Relaxed point defects in Sr2Si5N8 (Pmn21)

Each is one defect in a periodic cell, named by the atoms that it adds and removes. Nearby atoms may have rearranged, and its site needn't be the most stable one. Unless it was free, the lattice is the bulk crystal's, which may come from another functional.

One N vacancy (N63Si40Sr16, charge -3), loosely relaxed in r2SCAN:
119
Lattice="0 6.8344 -9.3306 0 6.8344 9.3306 11.4143 6.8344 0" pbc="T T T"
N 5.71 10.765 -8.413
Si 7.103 11.456 -7.607
N 9.908 13.051 -7.401
N 2.836 8.138 -6.111
Sr 0.078 7.899 -6.001
N 4.306 10.564 -6.001
N 10.007 10.559 -6.01
Sr 5.655 7.709 -5.859
N 7.161 10.831 -5.937
Si 2.822 9.713 -5.528
Si 8.515 9.767 -5.497
Si 0.007 4.108 -5
Si 5.681 10.949 -4.967
Sr 2.876 6.021 -4.698
Sr 8.683 12.926 -4.678
N 11.32 12.535 -4.524
N 5.525 12.49 -4.365
N 0.041 2.867 -3.779
N 5.747 9.688 -3.751
N 2.904 9.758 -3.737
N 8.597 9.787 -3.722
N 11.41 16.538 -3.7
N 1.478 7.455 -3.053
Si 0.072 6.492 -3.014
Si 1.462 9.121 -2.955
Si 5.739 6.449 -2.873
N 7.156 7.422 -2.889
Si 4.303 9.121 -2.907
Si 7.186 9.108 -2.914
Si 10.039 9.206 -2.86
Si 5.692 13.28 -2.867
N 7.143 14.197 -2.875
Si 9.991 15.948 -2.892
N 10.065 14.269 -2.752
N 4.357 7.448 -2.746
N 0.284 5.492 -1.699
N 1.492 2.908 -1.376
N 5.837 5.516 -1.431
N 0.065 12.346 -1.442
N 5.749 12.336 -1.428
N 1.43 9.809 -1.309
N 7.172 9.844 -1.289
N 4.291 9.875 -1.303
N 10.039 10.01 -1.273
Sr 2.833 12.778 -1.264
N 7.124 16.611 -1.291
N 9.965 16.73 -1.303
Sr 2.82 5.878 -1.233
Sr 8.58 12.701 -1.226
Si 0.01 10.78 -0.858
Si 0.169 4.1 -0.767
Si 5.734 10.781 -0.838
Si 2.881 2.715 -0.314
Si 2.855 9.538 -0.3
Si 8.641 9.648 -0.252
Si 8.569 16.393 -0.279
Sr 11.395 7.723 -0.054
Sr 5.609 7.622 -0.01
Sr 11.326 14.25 0.017
Sr 5.677 14.465 -0.013
N 2.919 7.977 0.264
N 8.7 8.076 0.298
N 3.06 14.812 0.257
N 8.643 14.836 0.316
N 2.851 3.949 0.862
N 5.725 10.75 0.921
N 2.853 10.806 0.894
N 11.408 17.617 0.908
N 8.541 17.672 0.907
N 8.594 10.892 0.953
Si 0.964 4.34 1.433
Si 4.217 4.497 1.723
N 1.351 6.131 1.698
N 7.111 6.307 1.684
Si 2.753 7.097 1.736
Si 1.419 11.426 1.711
Si 7.147 11.428 1.749
N 1.432 13.104 1.718
Si 9.984 18.219 1.749
Si 8.548 7.246 1.776
Si 4.294 11.34 1.751
Si 10.124 11.531 1.827
N 7.061 13.11 1.77
Si 2.869 14.039 1.768
N 4.201 6.18 1.907
Si 8.456 14.104 1.859
N 4.215 12.995 1.976
N 9.8 13.167 2.243
N 2.72 8.099 3.168
N 8.435 8.161 3.232
N 4.321 10.51 3.315
N 1.457 10.688 3.333
N 8.242 15.079 3.254
Sr 5.675 7.688 3.414
N 9.949 10.616 3.443
N 7.143 10.711 3.381
N 1.426 3.815 3.458
Sr 0.056 7.715 3.452
Si 2.845 9.654 3.762
Si 8.545 9.72 3.837
Si 5.702 10.901 4.367
Si 11.404 10.924 4.381
Sr 2.813 5.928 4.561
Sr 8.652 12.87 4.635
N 5.584 12.445 4.977
N 11.281 12.487 4.973
N 2.889 9.701 5.518
N 5.737 9.628 5.554
N 8.553 9.693 5.612
N 1.451 7.381 6.36
Si 7.152 9.047 6.415
Si 1.48 9.07 6.367
Si 4.289 9.122 6.408
Si 0.01 6.465 6.452
N 4.333 7.463 6.626
N 10.08 14.36 6.643
N 4.293 9.931 7.969
Sr 8.57 12.836 8.135
Si 5.731 10.788 8.482

One N vacancy (N63Si40Sr16, charge +1), loosely relaxed in r2SCAN:
119
Lattice="0 6.8344 -9.3306 0 6.8344 9.3306 11.4143 6.8344 0" pbc="T T T"
N 5.706 10.76 -8.424
Si 7.123 11.388 -7.587
N 9.966 13.1 -7.499
N 2.872 8.144 -6.088
N 7.143 10.611 -5.987
N 10.005 10.616 -6.012
N 4.287 10.659 -5.992
Sr 0 7.692 -5.872
Si 2.863 9.714 -5.534
Si 8.579 9.678 -5.531
Si -0.001 4.042 -4.963
Si 5.72 10.921 -4.975
Sr 2.862 6.039 -4.652
Sr 8.55 12.874 -4.651
N 5.74 12.474 -4.379
N 11.412 12.423 -4.343
N -0.001 9.67 -3.79
N 5.71 9.662 -3.776
N 8.587 9.661 -3.76
N 2.858 9.754 -3.77
Si 1.439 9.122 -2.951
Si 9.973 15.957 -2.951
Si 5.683 6.462 -2.88
Si 9.982 9.037 -2.891
Si 4.269 9.119 -2.932
Si 7.141 9.095 -2.935
Si 5.729 13.296 -2.88
Si 11.413 13.289 -2.869
N 1.401 7.445 -2.821
N 4.285 7.443 -2.809
N 7.106 7.417 -2.839
N 7.127 14.277 -2.81
N 10.012 14.28 -2.819
N 5.692 5.539 -1.424
N 1.438 9.946 -1.367
N 5.72 12.373 -1.423
N 11.412 12.364 -1.419
N 9.974 16.781 -1.367
N 1.426 3.019 -1.32
N 9.989 9.849 -1.32
N 4.273 9.89 -1.33
N 7.139 9.873 -1.34
N 7.14 16.725 -1.33
Sr 2.839 5.965 -1.203
Sr 8.406 5.955 -1.163
Sr 3.007 12.79 -1.16
Sr 8.573 12.799 -1.204
Si -0.001 10.89 -0.952
Si -0.001 3.96 -0.861
Si 5.716 10.803 -0.862
Si 2.864 2.747 -0.307
Si 2.844 9.61 -0.316
Si 8.549 9.581 -0.308
Si 8.568 16.445 -0.316
Sr 0.002 0.849 0.003
Sr 5.662 7.667 0.011
Sr 5.751 14.5 0.01
Sr 11.413 14.501 -0.031
N 8.519 8.036 0.294
N 2.809 8.058 0.277
N 2.892 14.872 0.296
N 8.603 14.893 0.277
N -0.001 10.872 0.835
N -0.001 3.897 0.904
N 2.856 4.005 0.888
N 5.706 10.758 0.906
N 8.558 10.839 0.888
N 2.852 10.853 0.893
N 8.561 17.689 0.893
Si 1.414 4.555 1.719
Si 4.291 4.573 1.726
Si 1.419 11.423 1.727
Si 4.29 11.387 1.743
Si 7.123 11.406 1.725
Si 9.998 11.39 1.719
Si 9.993 18.258 1.726
N 1.428 6.232 1.794
N 7.143 6.231 1.845
N 4.254 6.255 1.803
Si 2.831 7.209 1.768
Si 8.542 7.221 1.791
N 1.447 13.099 1.831
N 4.27 13.066 1.843
N 7.159 13.088 1.801
N 9.984 13.067 1.794
Si 8.581 14.044 1.767
Si 2.871 14.055 1.791
N 2.818 8.111 3.233
N 8.544 8.144 3.242
N 8.594 14.946 3.233
N 1.428 3.812 3.333
N 1.408 10.617 3.32
N 4.27 10.612 3.343
N 9.985 10.649 3.334
N 7.126 10.658 3.338
Sr 0 7.694 3.367
Sr 5.701 7.716 3.437
Sr 5.712 14.55 3.436
Si 2.834 9.678 3.8
Si 8.55 9.714 3.796
Si 0 4.08 4.337
Si 5.694 10.921 4.356
Sr 2.891 6.013 4.682
Sr 8.521 12.848 4.683
N 0.005 5.633 4.976
N 5.674 12.474 4.952
N 0 9.542 5.541
N 2.826 9.661 5.571
N 5.703 9.662 5.554
N 8.554 9.754 5.56
Si 1.431 9.039 6.441
Si 4.272 9.095 6.396
Si 7.144 9.119 6.398
Si 0.001 6.394 6.483
N 4.307 7.417 6.49
N 1.398 7.342 6.712
N 10.015 14.173 6.705
N 4.274 9.873 7.991
Si 5.696 10.803 8.468

One N vacancy (N63Si40Sr16, charge -1), loosely relaxed in r2SCAN:
119
Lattice="0 6.8344 -9.3306 0 6.8344 9.3306 11.4143 6.8344 0" pbc="T T T"
N 5.692 10.779 -8.415
Si 7.104 11.439 -7.599
N 9.969 13.063 -7.465
N 2.886 8.098 -6.101
N 4.261 10.621 -5.989
N 9.997 10.594 -6.004
N 7.14 10.739 -5.969
Sr 0.025 7.695 -5.874
Sr 5.665 7.708 -5.87
Si 2.815 9.682 -5.577
Si 8.527 9.744 -5.502
Si 0.003 4.071 -4.982
Si 5.69 10.945 -4.978
Sr 2.862 6.012 -4.65
Sr 8.564 12.882 -4.621
N 5.671 12.497 -4.38
N 11.385 12.454 -4.374
N 0.031 2.804 -3.799
N 2.84 9.74 -3.787
N 5.729 9.692 -3.765
N 11.403 16.479 -3.753
N 8.591 9.764 -3.731
Si 4.275 9.117 -2.956
Si 0.002 6.438 -2.868
Si 5.705 6.468 -2.877
N 1.416 7.408 -2.861
N 4.294 7.437 -2.876
Si 1.438 9.089 -2.94
Si 7.169 9.134 -2.905
Si 10.024 9.111 -2.914
Si 5.696 13.296 -2.872
Si 9.973 15.926 -2.907
N 7.108 7.455 -2.785
N 10.008 14.248 -2.779
N 7.11 14.256 -2.784
N 1.541 2.994 -1.426
N 0.023 5.514 -1.417
N 5.69 5.548 -1.423
N -0.001 12.349 -1.45
N 5.691 12.361 -1.428
N 1.437 9.852 -1.33
N 4.299 9.871 -1.345
N 7.206 9.913 -1.304
N 10.082 9.854 -1.292
N 7.137 16.737 -1.327
N 9.981 16.693 -1.304
Sr 2.826 5.931 -1.189
Sr 2.871 12.775 -1.246
Sr 8.573 12.773 -1.179
Si 0.003 10.787 -0.867
Si 5.737 10.798 -0.861
Si 0.185 3.939 -0.815
Si 2.883 2.733 -0.318
Si 2.875 9.571 -0.325
Si 8.658 9.633 -0.265
Si 8.539 16.436 -0.3
Sr 0.025 0.77 -0.025
Sr 5.69 7.651 0
Sr 5.701 14.474 0.001
Sr 11.371 14.475 0.015
N 2.93 8.022 0.258
N 8.639 8.071 0.317
N 2.885 14.835 0.268
N 8.482 14.887 0.298
N 2.814 3.976 0.873
N 5.751 10.742 0.901
N 0.002 10.763 0.9
N 2.868 10.823 0.883
N 8.686 10.904 0.937
N 8.549 17.695 0.898
Si 1.064 4.519 1.564
Si 4.218 4.536 1.725
N 1.391 6.227 1.68
Si 2.814 7.166 1.735
Si 1.427 11.391 1.72
Si 4.32 11.371 1.721
Si 7.183 11.388 1.74
Si 9.995 18.222 1.738
N 7.14 6.289 1.773
Si 8.576 7.228 1.798
N 4.27 13.042 1.833
N 1.444 13.068 1.811
N 7.123 13.062 1.847
Si 2.868 14.021 1.77
Si 8.467 14.119 1.822
N 4.231 6.215 1.873
Si 10.126 11.568 1.932
N 9.91 13.249 1.969
N 1.328 3.665 3.235
N 2.777 8.117 3.185
N 8.57 8.131 3.267
N 1.433 10.645 3.328
N 4.302 10.593 3.316
N 7.125 10.614 3.34
N 8.343 15.03 3.27
Sr 5.686 7.716 3.415
Sr 0.054 7.716 3.456
N 9.902 10.691 3.472
Si 2.855 9.681 3.763
Si 8.539 9.697 3.848
Si -0.001 4.053 4.344
Si 5.713 10.907 4.353
Sr 2.868 6.003 4.628
Sr 8.556 12.891 4.657
N 0.097 5.61 4.932
N 5.717 12.457 4.963
N 5.719 9.643 5.548
N 2.886 9.713 5.518
N 8.548 9.706 5.61
Si 1.479 9.071 6.348
Si 0.025 6.436 6.422
Si 4.282 9.103 6.391
Si 7.136 9.099 6.425
N 1.436 7.397 6.47
N 4.289 7.428 6.509
N 10.026 14.253 6.467
N 4.312 9.859 7.992
Sr 8.555 12.825 8.127
Si 5.704 10.814 8.478

One N vacancy (N63Si40Sr16, charge -2, atomic moments summing to 0.3 μB), loosely relaxed in r2SCAN:
119
Lattice="0 6.8344 -9.3306 0 6.8344 9.3306 11.4143 6.8344 0" pbc="T T T"
N 5.691 10.765 -8.413
Si 7.094 11.446 -7.602
N 9.912 13.049 -7.4
N 2.826 8.116 -6.107
Sr 0.054 7.834 -5.976
N 4.29 10.559 -5.999
N 10.008 10.566 -6.006
Sr 5.669 7.71 -5.873
N 7.151 10.789 -5.946
Si 2.81 9.696 -5.555
Si 8.524 9.751 -5.5
Si 0.007 4.093 -4.987
Si 5.678 10.938 -4.97
Sr 2.872 6.025 -4.665
Sr 8.661 12.905 -4.67
N 5.537 12.481 -4.369
N 11.34 12.495 -4.435
N 0.041 2.839 -3.781
N 2.868 9.734 -3.761
N 5.741 9.681 -3.757
N 0.007 9.676 -3.723
N 8.599 9.771 -3.727
Si 0.016 6.471 -2.931
Si 5.725 6.456 -2.873
N 1.446 7.41 -2.926
N 7.143 7.427 -2.87
Si 1.452 9.088 -2.938
Si 4.291 9.122 -2.925
Si 7.182 9.112 -2.913
Si 10.035 9.163 -2.877
Si 5.694 13.285 -2.875
N 7.137 14.211 -2.888
Si 9.983 15.958 -2.906
N 4.333 7.448 -2.765
N 10.03 14.284 -2.761
N 0.069 5.522 -1.522
N 0.075 12.343 -1.456
N 1.516 2.935 -1.401
N 5.813 5.525 -1.428
N 5.757 12.352 -1.431
N 1.429 9.804 -1.304
N 4.293 9.899 -1.33
N 7.191 9.864 -1.295
N 10.071 9.934 -1.272
Sr 2.843 12.776 -1.26
N 7.121 16.63 -1.296
N 9.969 16.741 -1.316
Sr 2.796 5.911 -1.178
Sr 8.573 12.746 -1.224
Si 0.014 10.789 -0.864
Si 5.745 10.793 -0.852
Si 0.209 4.004 -0.791
Si 2.889 2.719 -0.313
Si 2.877 9.559 -0.31
Si 8.658 9.635 -0.255
Si 8.563 16.412 -0.292
Sr 5.65 7.64 -0.007
Sr 11.378 7.663 -0.038
Sr 11.342 14.432 -0.001
Sr 5.666 14.467 -0.009
N 2.976 8.01 0.27
N 8.654 8.063 0.299
N 3.034 14.818 0.256
N 8.652 14.86 0.305
N 2.812 3.946 0.88
N 2.861 10.816 0.89
N 5.742 10.752 0.909
N 8.651 10.899 0.947
N 11.406 17.608 0.903
N 8.535 17.678 0.903
Si 1.003 4.449 1.475
N 1.36 6.206 1.638
Si 4.206 4.499 1.732
N 7.108 6.295 1.722
Si 2.784 7.137 1.735
Si 1.421 11.414 1.711
Si 4.307 11.352 1.741
Si 7.167 11.426 1.734
N 1.432 13.089 1.725
Si 9.981 18.216 1.748
Si 8.543 7.237 1.785
N 7.09 13.107 1.755
Si 2.862 14.03 1.764
Si 8.48 14.102 1.831
N 4.193 6.176 1.918
Si 10.126 11.494 1.926
N 4.233 13.011 1.939
N 9.855 13.166 2.123
N 2.731 8.109 3.179
N 8.452 8.155 3.241
N 1.39 3.786 3.342
N 4.321 10.532 3.31
N 1.449 10.682 3.333
N 8.3 15.051 3.251
Sr 0.061 7.717 3.444
Sr 5.681 7.69 3.422
N 7.147 10.707 3.365
N 9.936 10.62 3.472
Si 2.851 9.669 3.761
Si 8.528 9.711 3.846
Si 0.003 4.073 4.37
Si 5.705 10.911 4.359
Sr 2.845 5.947 4.583
Sr 8.643 12.891 4.649
N 11.348 12.472 4.95
N 5.604 12.457 4.969
N 2.89 9.708 5.517
N 5.734 9.644 5.551
N 8.546 9.714 5.612
Si 1.487 9.062 6.348
Si 0.023 6.452 6.436
N 1.455 7.381 6.378
Si 4.291 9.127 6.403
Si 7.146 9.061 6.413
N 4.328 7.464 6.604
N 10.064 14.312 6.585
N 4.292 9.925 7.975
Sr 8.552 12.824 8.124
Si 5.721 10.796 8.481

One N vacancy (N63Si40Sr16, charge -4, atomic moments summing to 0.3 μB), loosely relaxed in r2SCAN:
119
Lattice="0 6.8344 -9.3306 0 6.8344 9.3306 11.4143 6.8344 0" pbc="T T T"
N 5.726 10.761 -8.41
Si 7.116 11.432 -7.595
N 9.923 13.052 -7.451
N 2.862 8.122 -6.093
Sr 0.034 7.87 -6.017
N 4.32 10.57 -5.987
N 10.004 10.57 -6.012
N 7.156 10.774 -5.946
Sr 5.687 7.688 -5.848
Si 2.847 9.701 -5.529
Si 8.524 9.744 -5.507
Si -0.001 4.105 -4.988
Si 5.694 10.934 -4.96
Sr 2.867 6.034 -4.656
Sr 8.655 12.912 -4.678
N 11.322 12.535 -4.52
N 5.584 12.475 -4.353
N 0.028 2.865 -3.772
N 5.734 9.668 -3.76
N -0.001 9.719 -3.731
N 2.893 9.751 -3.743
N 8.578 9.772 -3.743
Si 0.045 6.486 -2.998
N 1.455 7.453 -3.021
Si 1.448 9.121 -2.962
Si 5.732 6.45 -2.867
N 7.148 7.418 -2.882
Si 4.291 9.112 -2.912
Si 7.172 9.102 -2.921
Si 10.016 9.185 -2.874
Si 5.692 13.289 -2.86
N 7.133 14.214 -2.865
Si 9.99 15.955 -2.92
N 4.337 7.438 -2.756
N 10.04 14.278 -2.796
N 0.209 5.488 -1.678
N 0.025 12.328 -1.475
N 5.826 5.517 -1.425
N 5.727 12.352 -1.414
N 1.499 2.931 -1.331
N 1.431 9.813 -1.315
N 7.131 9.848 -1.313
N 4.275 9.897 -1.325
N 9.967 9.945 -1.303
N 7.132 16.639 -1.304
N 9.971 16.703 -1.306
Sr 2.718 5.829 -1.18
Sr 8.625 12.627 -1.223
Sr 2.826 12.807 -1.243
Si 0.006 10.773 -0.867
Si 5.716 10.787 -0.841
Si 11.408 11.057 -0.542
Si 2.866 2.733 -0.298
Si 2.863 9.554 -0.307
Si 8.592 9.614 -0.267
Si 8.561 16.384 -0.292
Sr 11.401 7.761 -0.123
Sr 5.663 7.622 -0.005
Sr 11.278 14.251 0.022
Sr 5.69 14.458 0.015
N 2.984 8.006 0.275
N 8.585 8.027 0.263
N 3.038 14.832 0.283
N 8.575 14.822 0.291
N 2.879 3.954 0.918
N 5.697 10.745 0.92
N 2.846 10.816 0.896
N 8.526 10.84 0.942
N 11.411 17.612 0.902
N 8.548 17.655 0.905
Si 1.122 4.502 1.558
Si 10.206 11.505 1.635
Si 4.256 4.51 1.745
Si 1.415 11.42 1.716
Si 4.287 11.355 1.75
N 1.44 13.097 1.745
Si 9.989 18.219 1.737
N 1.432 6.252 1.789
N 7.123 6.275 1.763
Si 2.85 7.17 1.764
Si 8.547 7.23 1.767
Si 7.133 11.396 1.752
N 7.074 13.083 1.827
Si 2.874 14.038 1.778
Si 8.477 14.068 1.834
N 4.255 6.194 1.923
N 4.239 13.015 1.928
N 9.856 13.159 2.143
N 2.829 8.135 3.207
N 8.472 8.145 3.228
N 8.303 15.05 3.237
N 4.302 10.573 3.336
N 1.442 10.669 3.333
N 1.457 3.793 3.4
Sr 0.054 7.731 3.435
N 9.948 10.608 3.403
N 7.122 10.666 3.378
Sr 5.697 7.697 3.451
Si 2.853 9.69 3.795
Si 8.558 9.715 3.815
Si 11.403 10.925 4.303
Si 5.7 10.906 4.372
Sr 2.803 5.948 4.571
Sr 8.687 12.83 4.561
N 11.37 12.486 4.927
N 5.606 12.448 4.982
N 2.875 9.733 5.549
N 5.718 9.641 5.568
N 8.546 9.705 5.6
Si 0.013 6.46 6.42
N 1.433 7.407 6.413
Si 1.463 9.109 6.425
Si 4.272 9.127 6.424
Si 7.147 9.062 6.411
N 10.055 14.322 6.55
N 4.315 7.457 6.592
N 4.301 9.92 7.996
Sr 8.586 12.815 8.087
Si 5.733 10.79 8.486

One Sr vacancy (N64Si40Sr15, charge -2), loosely relaxed in r2SCAN:
119
Lattice="0 6.8344 -9.3306 0 6.8344 9.3306 11.4143 6.8344 0" pbc="T T T"
N 5.704 10.732 -8.431
Si 7.119 11.397 -7.619
N 9.882 13.029 -7.427
N 3.076 8.156 -6.163
N 10.004 10.615 -5.97
N 4.282 10.66 -6.003
N 7.14 10.703 -5.982
Si 2.868 9.685 -5.558
Si 8.544 9.723 -5.52
Si 5.694 10.942 -4.979
Si 0.003 4.068 -4.94
Sr 2.488 6.186 -4.769
Sr 8.932 13.026 -4.777
N 5.548 12.479 -4.375
N 0.002 5.58 -4.268
N 0.003 2.791 -3.771
N 2.852 9.7 -3.782
N 5.717 9.664 -3.784
N 8.56 9.726 -3.757
N 0.002 9.655 -3.744
Si 4.274 9.084 -2.956
Si 5.722 6.451 -2.888
N 4.3 7.405 -2.879
Si 1.427 9.107 -2.931
Si 7.146 9.113 -2.922
Si 9.98 9.084 -2.934
Si 5.698 13.284 -2.888
N 7.122 14.236 -2.887
Si 9.993 15.94 -2.93
Si 0.004 6.472 -2.825
N 1.41 7.439 -2.725
N 7.11 7.447 -2.738
N 10.012 14.273 -2.724
N 0.004 5.533 -1.376
N 5.688 5.511 -1.445
N 5.737 12.345 -1.445
N 0.003 12.433 -1.354
N 1.433 3.039 -1.345
Sr 2.873 5.925 -1.274
N 4.285 9.844 -1.339
N 1.44 9.913 -1.335
N 7.152 9.875 -1.321
N 9.986 9.876 -1.347
Sr 8.546 12.759 -1.277
N 7.133 16.674 -1.34
N 9.979 16.749 -1.335
Sr 2.808 12.819 -1.195
Si 0.003 3.953 -0.856
Si 0.003 10.833 -0.85
Si 5.713 10.787 -0.868
Si 2.836 2.751 -0.315
Si 2.852 9.57 -0.319
Si 8.584 9.585 -0.316
Si 8.568 16.403 -0.32
Sr 0.002 7.632 0.014
Sr 5.706 7.629 -0.035
Sr 5.711 14.463 -0.035
N 2.825 8.01 0.261
N 8.64 8.039 0.278
N 8.599 14.842 0.259
N 2.784 14.873 0.277
Sr 0.002 0.835 0.513
N 0.003 3.931 0.912
N 2.847 4.012 0.882
N 5.716 10.733 0.899
N 0.002 10.773 0.922
N 2.861 10.792 0.91
N 8.572 10.847 0.882
N 8.559 17.625 0.91
Si 1.419 4.56 1.747
Si 4.29 4.559 1.722
N 7.103 6.239 1.672
Si 4.301 11.395 1.713
Si 7.13 11.395 1.721
Si 10 11.393 1.748
N 4.314 13.071 1.677
N 4.267 6.238 1.795
Si 2.861 7.211 1.775
Si 8.515 7.206 1.761
Si 1.433 11.374 1.758
N 7.151 13.074 1.792
Si 2.905 14.041 1.761
Si 8.558 14.046 1.775
Si 9.986 18.209 1.758
N 1.451 6.24 1.891
N 1.54 13.028 1.902
N 9.967 13.073 1.894
N 2.908 8.162 3.213
N 8.342 8.158 3.165
N 8.509 14.999 3.211
N 1.444 3.789 3.336
N 9.977 10.622 3.336
N 4.281 10.7 3.349
N 7.138 10.663 3.328
Sr 5.745 7.67 3.428
N 1.417 10.615 3.361
Sr 5.68 14.505 3.428
Sr 0.003 7.675 3.519
Si 2.875 9.721 3.811
Si 8.55 9.686 3.773
Si 0.002 4.02 4.35
Si 5.726 10.942 4.352
Sr 2.857 6.009 4.653
Sr 8.561 12.849 4.651
N 0.001 5.567 4.992
N 5.861 12.479 4.955
N 5.703 9.663 5.547
N 8.569 9.7 5.549
N 2.86 9.724 5.574
N 1.426 7.404 6.421
Si 1.44 9.082 6.397
Si 4.274 9.113 6.411
Si 7.147 9.081 6.373
N 9.994 14.24 6.423
Si 0.002 6.45 6.469
N 4.312 7.448 6.598
N 4.267 9.879 8.01
Sr 8.61 12.821 8.138
Si 5.708 10.787 8.464

One Si vacancy (N64Si39Sr16, charge -4), loosely relaxed in r2SCAN:
119
Lattice="0 6.8344 -9.3306 0 6.8344 9.3306 11.4143 6.8344 0" pbc="T T T"
N 5.722 10.724 -8.44
Si 7.138 11.358 -7.614
N 9.925 13.102 -7.432
N 3.097 8.113 -6.072
N 7.181 10.557 -6.037
N 10.009 10.632 -5.978
N 4.397 10.678 -5.978
Sr 0.004 8.61 -5.949
Si 2.968 9.71 -5.556
Si 8.6 9.66 -5.532
Si 5.813 10.898 -4.974
Si 0.001 4.084 -4.944
Sr 2.687 6.081 -4.675
Sr 8.729 12.914 -4.675
N 0.001 5.615 -4.32
N 6.063 12.408 -4.329
N 0.002 2.799 -3.757
N 5.712 9.62 -3.79
N 2.873 9.72 -3.767
N 8.563 9.682 -3.767
N 0 9.642 -3.68
N 7.108 7.313 -3.004
Si 7.139 9.006 -2.974
Si 5.642 6.417 -2.878
Si 0 6.484 -2.861
Si 1.398 9.118 -2.944
Si 4.264 9.125 -2.916
Si 9.975 9.133 -2.872
Si 5.773 13.251 -2.879
Si 10.017 15.953 -2.943
N 1.437 7.414 -2.765
N 9.978 14.25 -2.765
N 4.327 7.477 -2.652
N 7.09 14.31 -2.652
N 0 12.357 -1.451
N 5.68 5.508 -1.416
N 0 5.555 -1.397
N 7.093 9.76 -1.359
N 5.737 12.343 -1.417
N 1.468 3.142 -1.322
N 1.433 9.861 -1.3
N 4.247 9.927 -1.333
N 9.949 9.975 -1.321
N 9.981 16.697 -1.3
N 7.168 16.761 -1.333
Sr 2.825 5.958 -1.185
Sr 2.881 12.798 -1.219
Sr 8.59 12.791 -1.187
Si 0.001 10.807 -0.884
Si 5.709 10.771 -0.872
Si 0.001 3.997 -0.827
Si 2.885 2.75 -0.321
Si 2.843 9.595 -0.309
Si 8.531 9.585 -0.321
Si 8.572 16.43 -0.308
Sr -0.001 7.647 -0.064
Sr 0.001 0.764 0.023
Sr 5.639 7.632 0.014
Sr 5.777 14.467 0.014
N 2.912 8.056 0.305
N 8.546 8.051 0.318
N 2.873 14.885 0.318
N 8.508 14.889 0.305
N 2.93 4.049 0.803
N 8.485 10.883 0.804
N 0.001 3.884 0.924
N 5.694 10.724 0.89
N 0 10.815 0.912
N 2.826 10.842 0.896
N 8.59 17.676 0.897
Si 1.461 4.518 1.733
Si 4.321 4.561 1.731
N 1.449 6.216 1.713
Si 4.277 11.357 1.716
Si 7.094 11.396 1.73
Si 9.955 11.352 1.733
N 9.964 13.05 1.717
N 4.27 6.24 1.822
N 7.108 6.198 1.763
Si 2.847 7.187 1.776
Si 8.496 7.209 1.804
Si 1.415 11.434 1.754
N 4.307 13.033 1.764
N 7.144 13.076 1.82
Si 2.919 14.044 1.805
Si 8.568 14.023 1.776
Si 10.001 18.268 1.755
N 1.49 13.102 1.894
N 1.652 3.734 3.198
Sr 0.001 7.807 3.246
N 2.765 8.095 3.233
N 9.763 10.565 3.197
N 8.649 14.929 3.234
N 8.315 8.112 3.258
N 4.237 10.555 3.293
N 1.409 10.634 3.353
N 7.02 10.682 3.353
Sr 5.635 7.585 3.522
Sr 5.778 14.423 3.519
Si 2.817 9.66 3.798
Si 8.446 9.708 3.775
Si 5.603 10.899 4.357
Sr 2.4 5.836 4.628
Sr 9.021 12.671 4.625
N 11.413 12.981 4.887
N 5.353 12.41 5.001
N 5.704 9.621 5.541
N 2.853 9.684 5.563
N 8.542 9.72 5.563
N 4.308 7.314 6.328
Si 4.276 9.007 6.356
Si 7.151 9.123 6.415
Si 0.001 6.595 6.489
Si 1.442 9.132 6.459
N 1.429 7.513 6.838
N 9.987 14.346 6.835
N 4.323 9.761 7.971
Sr 8.533 12.798 8.113
Si 5.707 10.771 8.459
